Relaxed structures from a DFT study of an adatom of Pt on free-standing monolayer 1T-PtSe2

They can include metastable forms and reference structures, such as a clean host or a free molecule. Learned potentials proposed many of the starting structures, and made any amorphous part.

A slab (Pt26Se50, charge -1, net moment 1 μB), relaxed in rev-vdW-DF2:
76
Lattice="18.5935 0 0 -9.2967 16.1024 0 0 0 19" pbc="T T F"
Se 9.344 13.811 7.74
Se 9.29 1.086 7.823
Se 13.001 1.099 7.812
Se 16.699 1.192 7.841
Se 7.432 4.284 7.841
Se 11.153 4.293 7.835
Se 5.581 7.489 7.809
Se 9.298 7.496 7.819
Se 13.001 7.507 7.813
Se -0.007 10.734 7.826
Se 3.716 10.723 7.791
Se 7.438 10.682 7.774
Se 11.154 10.764 7.84
Se 1.85 13.965 7.799
Se 5.592 13.971 7.777
Se 5.545 1.081 7.888
Se 3.704 4.253 7.887
Se 14.899 4.278 7.867
Se -1.855 7.51 7.862
Se 1.844 7.498 7.853
Se -3.723 10.747 7.852
Se -5.587 13.974 7.936
Se -1.878 13.956 7.853
Se 1.866 1.072 7.954
Se -0.003 4.285 7.962
Pt 9.233 15.99 8.926
Pt 11.157 0.002 9.138
Pt 14.881 0.015 9.123
Pt 5.575 9.65 9.121
Pt 1.861 9.667 9.145
Pt 9.293 9.657 9.137
Pt 0.005 12.885 9.148
Pt 3.727 12.886 9.102
Pt 7.441 12.851 9.085
Pt 7.442 0.002 9.173
Pt 5.57 3.215 9.215
Pt 9.293 3.218 9.166
Pt 13.018 3.218 9.17
Pt 3.719 6.44 9.167
Pt 7.434 6.433 9.155
Pt 11.152 6.437 9.157
Pt -0.003 6.457 9.223
Pt 14.865 6.452 9.168
Pt -1.859 9.668 9.17
Pt 13.012 9.657 9.155
Pt -3.715 12.88 9.209
Pt 11.151 12.884 9.242
Pt -1.862 3.239 9.293
Pt 1.849 3.25 9.299
Pt -5.554 16.086 9.29
Se 1.881 11.821 10.45
Se 5.576 11.809 10.426
Se 3.731 15.019 10.438
Se 7.479 15.014 10.374
Se 7.449 2.142 10.507
Se 11.156 2.138 10.48
Se 14.847 2.118 10.521
Se 5.579 5.381 10.501
Se 9.293 5.367 10.488
Se 13.011 5.372 10.49
Se -3.726 8.598 10.491
Se 0.008 8.627 10.505
Se 3.723 8.602 10.469
Se 7.431 8.59 10.457
Se 11.15 8.589 10.474
Se -5.564 11.769 10.534
Se -1.833 11.806 10.5
Se 9.253 11.792 10.476
Se -3.652 15.02 10.549
Se 0.018 15.026 10.477
Se 3.703 2.139 10.596
Se -1.893 5.438 10.564
Se 1.888 5.435 10.552
Se -6.996 14.771 10.941
Se -0.006 2.72 10.985
Pt 0.818 0.518 11.26

A slab (Pt26Se50, charge -2), relaxed in r2SCAN+rVV10:
76
Lattice="18.4222 0 0 -9.2111 15.9541 0 0 0 19" pbc="T T F"
Se 14.484 4.406 7.496
Se 16.576 1.021 7.725
Se 9.215 1.085 7.75
Se 12.89 1.058 7.692
Se 10.998 4.281 7.719
Se -1.802 7.418 7.729
Se 12.862 7.441 7.699
Se 0.114 4.173 7.844
Se 7.356 4.271 7.832
Se 1.898 7.421 7.822
Se 9.187 7.49 7.832
Se -3.668 10.638 7.813
Se 0.048 10.613 7.776
Se 3.734 10.622 7.83
Se -1.829 13.807 7.816
Se 1.882 13.804 7.763
Se 5.605 13.789 7.848
Se 5.493 1.064 7.914
Se 3.707 4.218 7.921
Se 5.547 7.452 7.867
Se 7.414 10.688 7.924
Se 11.028 10.7 7.887
Se -5.509 13.799 8.022
Se 1.87 0.996 8.107
Se 9.338 13.912 8.141
Pt 12.879 3.208 8.982
Pt 16.593 3.15 8.996
Pt 14.727 6.377 8.994
Pt 11.071 0 9.055
Pt 14.726 0.01 9.071
Pt 9.21 3.189 9.11
Pt 0.021 6.344 9.096
Pt 11.053 6.386 9.077
Pt -1.805 9.536 9.083
Pt -5.503 9.554 9.114
Pt 1.873 9.555 9.131
Pt 0.044 12.742 9.103
Pt 3.717 12.76 9.132
Pt -1.796 15.943 9.135
Pt 5.55 3.177 9.241
Pt 3.709 6.376 9.194
Pt 7.38 6.386 9.178
Pt 5.555 9.583 9.194
Pt 9.23 9.588 9.221
Pt -3.615 12.719 9.211
Pt 18.307 0.171 9.317
Pt 1.892 3.179 9.306
Pt 7.413 12.804 9.283
Pt -7.288 12.71 9.391
Pt -5.434 15.881 9.387
Se 14.726 2.184 10.282
Se -1.886 5.257 10.293
Se 12.912 5.305 10.327
Se 11.089 2.12 10.377
Se 9.246 5.306 10.447
Se -3.638 8.448 10.392
Se 0.012 8.476 10.418
Se 1.868 11.692 10.442
Se 0.06 14.877 10.415
Se 3.677 14.911 10.412
Se 7.42 2.088 10.501
Se 5.556 5.321 10.531
Se 1.841 5.36 10.515
Se 3.697 8.516 10.495
Se 7.386 8.504 10.528
Se 11.107 8.48 10.453
Se -1.748 11.635 10.454
Se 5.52 11.712 10.517
Se -5.389 11.587 10.584
Se 9.227 11.677 10.631
Se -3.507 14.837 10.562
Se 7.278 14.977 10.552
Se 3.724 2.096 10.658
Se 0.049 2.27 10.766
Se -6.618 14.434 11.15
Pt 1.228 0.307 11.504

A slab (Pt26Se50, charge -2), relaxed in rev-vdW-DF2:
76
Lattice="18.5935 0 0 -9.2967 16.1024 0 0 0 19" pbc="T T F"
Se 1.904 1.1 7.879
Se 12.944 1.151 7.911
Se 16.617 1.401 7.879
Se 7.469 10.634 7.911
Se 3.744 10.729 7.919
Se 9.522 13.691 7.879
Se 1.867 13.98 7.919
Se 5.658 14.002 7.887
Se 5.521 1.056 8.01
Se 9.259 1.087 7.971
Se 3.675 4.254 8.01
Se 7.404 4.275 7.995
Se 11.105 4.313 7.995
Se 14.836 4.364 8.014
Se 1.846 7.505 8.001
Se 5.57 7.475 7.971
Se 9.288 7.46 7.995
Se 12.996 7.503 8.017
Se 0.004 10.738 7.981
Se 11.197 10.666 8.013
Se -1.874 13.949 8.001
Se -0.047 4.331 8.087
Se -1.862 7.527 8.055
Se -3.709 10.726 8.055
Se -5.57 13.896 8.087
Pt 9.133 16.008 8.475
Pt 14.883 0.093 9.188
Pt 7.522 12.842 9.188
Pt 3.769 12.911 9.204
Pt 11.153 0.014 9.264
Pt 5.528 3.191 9.339
Pt 9.261 3.212 9.322
Pt 12.989 3.242 9.311
Pt 3.704 6.425 9.315
Pt 7.412 6.414 9.322
Pt 11.138 6.431 9.345
Pt 9.302 9.628 9.311
Pt 1.886 9.681 9.286
Pt 5.589 9.652 9.264
Pt 0.031 12.895 9.286
Pt -1.88 16.098 9.315
Pt 1.794 3.206 9.363
Pt -1.912 3.329 9.433
Pt -3.732 6.477 9.376
Pt 0.002 6.474 9.387
Pt -5.553 9.632 9.375
Pt -1.832 9.677 9.363
Pt -7.37 12.782 9.433
Pt -3.689 12.867 9.387
Pt -5.624 16.053 9.363
Se 7.65 15.152 10.25
Se 5.617 11.844 10.526
Se 3.769 15.046 10.526
Se 7.405 2.13 10.649
Se 11.138 2.136 10.622
Se 14.827 2.154 10.634
Se 5.546 5.348 10.649
Se 3.732 8.604 10.614
Se 7.419 8.578 10.622
Se 1.927 11.847 10.572
Se 9.279 11.764 10.633
Se 0.02 15.032 10.614
Se 3.622 2.091 10.671
Se 1.871 5.386 10.681
Se 9.268 5.351 10.661
Se 13.001 5.372 10.677
Se -3.683 8.609 10.717
Se 0.051 8.644 10.675
Se 11.153 8.573 10.677
Se -1.785 11.825 10.675
Se -3.697 15.03 10.681
Se -1.876 5.498 10.775
Se -5.473 11.728 10.774
Se -0.059 2.588 11.015
Se -7.085 14.758 11.015
Pt 0.494 0.285 11.121
